Relaxed structures: Fm-3m Ag(100) on I4/mmm Sr3Ti2O7(001)

9 cells of Ag(100) on 5 of Sr3Ti2O7(001), with [01-1] along [2-10]; the film is strained by +0.6% and +0.6% in the plane and −0.9% along its normal. The learned potential PET-MAD placed the film on the substrate, for up to three pairs of terminations. DFT then relaxed up to 6 Å on each side of the interface, with the rest of the substrate held and the rest of the film rigid, and the same atoms of each slab alone.

The interface (Ag54O70Sr30Ti20), relaxed in r2SCAN+rVV10:
174
Lattice="3.896 7.7921 0 -7.7921 3.896 0 0 0 44.8" pbc="T T F"
O -3.9 3.893 7.042
O -0.004 3.893 7.042
O -3.9 7.789 7.042
O -0.004 7.789 7.042
O 3.892 7.789 7.042
Sr -1.94 1.952 7.242
Sr -5.836 5.848 7.242
Sr -1.94 5.848 7.242
Sr 1.956 5.848 7.242
Sr -1.94 9.744 7.242
O -0.001 1.946 8.99
Ti -7.787 3.898 8.951
O -5.845 3.894 8.99
Ti -3.891 3.898 8.951
O -1.949 3.894 8.99
Ti 0.005 3.898 8.951
O 1.947 3.894 8.99
O -3.897 5.842 8.99
O -0.001 5.842 8.99
Ti -3.891 7.794 8.951
O -1.949 7.79 8.99
Ti 0.005 7.794 8.951
O 1.947 7.79 8.99
O -3.897 9.738 8.99
O -0.001 9.738 8.99
Sr -1.943 1.949 10.973
O -3.898 3.894 10.958
O -0.002 3.894 10.958
Sr -5.839 5.845 10.973
Sr -1.943 5.845 10.973
Sr 1.953 5.845 10.973
O -3.898 7.79 10.958
O -0.002 7.79 10.958
O 3.894 7.79 10.958
Sr -1.943 9.741 10.973
Ti 0 0 12.927
O -3.896 1.948 12.898
O 0 1.948 12.898
O -5.844 3.896 12.898
Ti -3.896 3.896 12.927
O -1.948 3.896 12.898
Ti 0 3.896 12.927
O 1.948 3.896 12.898
O -3.896 5.844 12.898
O 0 5.844 12.898
Ti -3.896 7.792 12.927
O -1.948 7.792 12.898
Ti 0 7.792 12.927
O 1.948 7.792 12.898
O -3.896 9.74 12.898
Sr -1.948 1.948 14.696
Sr -5.844 5.844 14.696
Sr -1.948 5.844 14.696
Sr 1.948 5.844 14.696
Sr -1.948 9.74 14.696
O 0 0 14.884
O -3.896 3.896 14.884
O 0 3.896 14.884
O -3.896 7.792 14.884
O 0 7.792 14.884
O -1.948 1.948 17.171
O -5.844 5.844 17.171
O -1.948 5.844 17.171
O 1.948 5.844 17.171
O -1.948 9.74 17.171
Sr 0 0 17.359
Sr -3.896 3.896 17.359
Sr 0 3.896 17.359
Sr -3.896 7.792 17.359
Sr 0 7.792 17.359
Ti -1.948 1.948 19.128
Ti -5.844 5.844 19.128
Ti -1.948 5.844 19.128
Ti 1.948 5.844 19.128
Ti -1.948 9.74 19.128
O -3.896 1.948 19.157
O 0 1.948 19.157
O -5.844 3.896 19.157
O -1.948 3.896 19.157
O 1.948 3.896 19.157
O -3.896 5.844 19.157
O 0 5.844 19.157
O -1.948 7.792 19.157
O 1.948 7.792 19.157
O -3.896 9.74 19.157
Sr 0.001 0.001 21.095
O -1.934 1.954 21.105
Sr -3.897 3.895 21.095
Sr -0.001 3.896 21.093
O -1.94 5.832 21.105
O 1.936 5.835 21.106
O -5.851 5.858 21.105
Sr -3.896 7.794 21.095
Sr -0.002 7.794 21.095
O -1.948 9.739 21.094
O -3.895 5.844 23.022
O 1.949 7.791 23.022
Ti -1.946 1.947 23.093
O -3.888 1.951 23.055
O 0.011 1.95 23.076
O -5.847 3.904 23.054
O -1.945 3.886 23.074
O 1.946 3.906 23.077
Ti -5.844 5.849 23.092
Ti -1.952 5.841 23.092
O -0.009 5.842 23.075
Ti 1.942 5.848 23.09
O -1.943 7.784 23.058
O -3.904 9.736 23.057
Ti -1.95 9.741 23.1
Sr -3.928 3.915 24.82
Sr -0.003 3.898 24.823
Sr -3.87 7.775 24.819
Sr 0.017 7.822 24.82
Sr 3.878 7.763 24.818
O -1.918 1.88 25.03
O -2.013 5.81 25.032
O -5.772 5.871 25.032
O 1.917 5.912 25.035
O -1.948 9.744 24.982
Ag -1.358 1.365 27.525
Ag -2.488 5.256 27.515
Ag -5.269 6.386 27.512
Ag 1.409 6.376 27.501
Ag -3.912 2.598 27.765
Ag -6.497 3.828 27.764
Ag -1.248 7.806 27.772
Ag -3.829 9.037 27.772
Ag 0.02 3.872 27.876
Ag -4.506 4.572 29.626
Ag -3.242 7.065 29.632
Ag 3.217 7.134 29.627
Ag 0.724 8.398 29.63
Ag 0.639 1.885 29.674
Ag -1.964 3.257 29.676
Ag 2.007 4.488 29.673
Ag -0.591 5.856 29.675
Ag -1.923 9.716 29.747
Ag -1.287 1.276 31.696
Ag -3.868 2.583 31.696
Ag -6.481 3.876 31.695
Ag 0.023 3.871 31.691
Ag -2.572 5.181 31.697
Ag -5.175 6.457 31.696
Ag 1.334 6.465 31.696
Ag -1.265 7.762 31.696
Ag -3.878 9.055 31.695
Ag 0.672 1.923 33.748
Ag -1.925 3.221 33.748
Ag -4.523 4.52 33.748
Ag 1.971 4.52 33.748
Ag -0.627 5.819 33.748
Ag -3.224 7.118 33.748
Ag 3.269 7.118 33.748
Ag 0.672 8.416 33.748
Ag -1.925 9.715 33.748
Ag -1.279 1.272 35.78
Ag -3.877 2.57 35.78
Ag -6.474 3.869 35.78
Ag 0.019 3.869 35.78
Ag -2.578 5.168 35.78
Ag -5.175 6.466 35.78
Ag 1.318 6.466 35.78
Ag -1.279 7.765 35.78
Ag -3.877 9.064 35.78
Ag 0.668 1.923 37.769
Ag -1.929 3.222 37.769
Ag -4.527 4.52 37.769
Ag 1.967 4.52 37.769
Ag -0.63 5.819 37.769
Ag -3.228 7.118 37.769
Ag 3.265 7.118 37.769
Ag 0.668 8.416 37.769
Ag -1.929 9.715 37.769

The strained slab of Fm-3m Ag(100) alone (Ag54), relaxed in r2SCAN+rVV10:
54
Lattice="3.896 7.7921 0 -7.7921 3.896 0 0 0 24" pbc="T T F"
Ag -1.274 1.272 6.971
Ag -3.871 2.571 6.971
Ag -6.469 3.869 6.971
Ag 0.025 3.869 6.971
Ag -2.573 5.168 6.971
Ag -5.17 6.467 6.971
Ag 1.323 6.467 6.971
Ag -1.274 7.765 6.971
Ag -3.871 9.064 6.971
Ag 0.674 1.921 8.944
Ag -1.923 3.22 8.944
Ag -4.52 4.518 8.944
Ag 1.973 4.518 8.944
Ag -0.624 5.817 8.944
Ag -3.222 7.116 8.944
Ag 3.272 7.116 8.944
Ag 0.674 8.414 8.944
Ag -1.923 9.713 8.944
Ag -1.273 1.271 10.966
Ag -3.87 2.57 10.966
Ag -6.468 3.868 10.966
Ag 0.026 3.868 10.966
Ag -2.572 5.167 10.966
Ag -5.169 6.466 10.966
Ag 1.324 6.466 10.966
Ag -1.273 7.764 10.966
Ag -3.87 9.063 10.966
Ag 0.676 1.92 13.011
Ag -1.921 3.219 13.011
Ag -4.519 4.517 13.011
Ag 1.975 4.517 13.011
Ag -0.623 5.816 13.011
Ag -3.22 7.115 13.011
Ag 3.273 7.115 13.011
Ag 0.676 8.413 13.011
Ag -1.921 9.712 13.011
Ag -1.276 1.269 15.043
Ag -3.873 2.567 15.043
Ag -6.47 3.866 15.043
Ag 0.023 3.866 15.043
Ag -2.574 5.165 15.043
Ag -5.172 6.463 15.043
Ag 1.322 6.463 15.043
Ag -1.276 7.762 15.043
Ag -3.873 9.061 15.043
Ag 0.672 1.92 17.032
Ag -1.925 3.219 17.032
Ag -4.523 4.517 17.032
Ag 1.971 4.517 17.032
Ag -0.627 5.816 17.032
Ag -3.224 7.115 17.032
Ag 3.269 7.115 17.032
Ag 0.672 8.413 17.032
Ag -1.926 9.712 17.032
